Relaxed crystal structures

SrPb3 (Pm-3m), relaxed in r2SCAN:
{"group": "Pm-3m", "cell": {"a": 5.005}, "sites": [["Sr", "1a", 0, 0, 0], ["Pb", "3c", 0, 0.5, 0.5]]}

InPb (P4/mmm), relaxed in r2SCAN:
{"group": "P4/mmm", "cell": {"a": 3.528, "c": 4.645}, "sites": [["In", "1a", 0, 0, 0], ["Pb", "1d", 0.5, 0.5, 0.5]]}

InPb (R-3m), relaxed in r2SCAN:
{"group": "R-3m", "cell": {"a": 3.465, "c": 16.776}, "sites": [["In", "3a", 0, 0, 0], ["Pb", "3b", 0, 0, 0.5]]}

ScPb (P4/mmm), relaxed in r2SCAN:
{"group": "P4/mmm", "cell": {"a": 3.366, "c": 4.305}, "sites": [["Sc", "1a", 0, 0, 0], ["Pb", "1d", 0.5, 0.5, 0.5]]}

LaPb (Pmmm), relaxed in r2SCAN:
{"group": "Pmmm", "cell": {"a": 3.581, "b": 3.851, "c": 4.611}, "sites": [["La", "1a", 0, 0, 0], ["Pb", "1h", 0.5, 0.5, 0.5]]}

LaPb (P4/mmm), no spin, relaxed in r2SCAN:
{"group": "P4/mmm", "cell": {"a": 3.706, "c": 4.61}, "sites": [["La", "1a", 0, 0, 0], ["Pb", "1d", 0.5, 0.5, 0.5]]}

InPb (P-6m2), relaxed in r2SCAN:
{"group": "P-6m2", "cell": {"a": 3.407, "c": 5.775}, "sites": [["In", "1a", 0, 0, 0], ["Pb", "1d", "1/3", "2/3", 0.5]]}

NaPb5 (Cmmm), relaxed in r2SCAN:
{"group": "Cmmm", "cell": {"a": 4.838, "b": 14.807, "c": 5.028}, "sites": [["Na", "2a", 0, 0, 0], ["Pb", "2c", 0.5, 0, 0.5], ["Pb", "4i", 0, 0.3342, 0], ["Pb", "4j", 0, 0.1637, 0.5]]}

ScPb (I41/amd), relaxed in r2SCAN:
{"group": "I4_1/amd", "origin": 1, "cell": {"a": 4.288, "c": 10.546}, "sites": [["Sc", "4a", 0, 0, 0], ["Pb", "4b", 0, 0, 0.5]]}

InPb (I41/amd), relaxed in r2SCAN:
{"group": "I4_1/amd", "origin": 1, "cell": {"a": 4.942, "c": 9.49}, "sites": [["In", "4a", 0, 0, 0], ["Pb", "4b", 0, 0, 0.5]]}
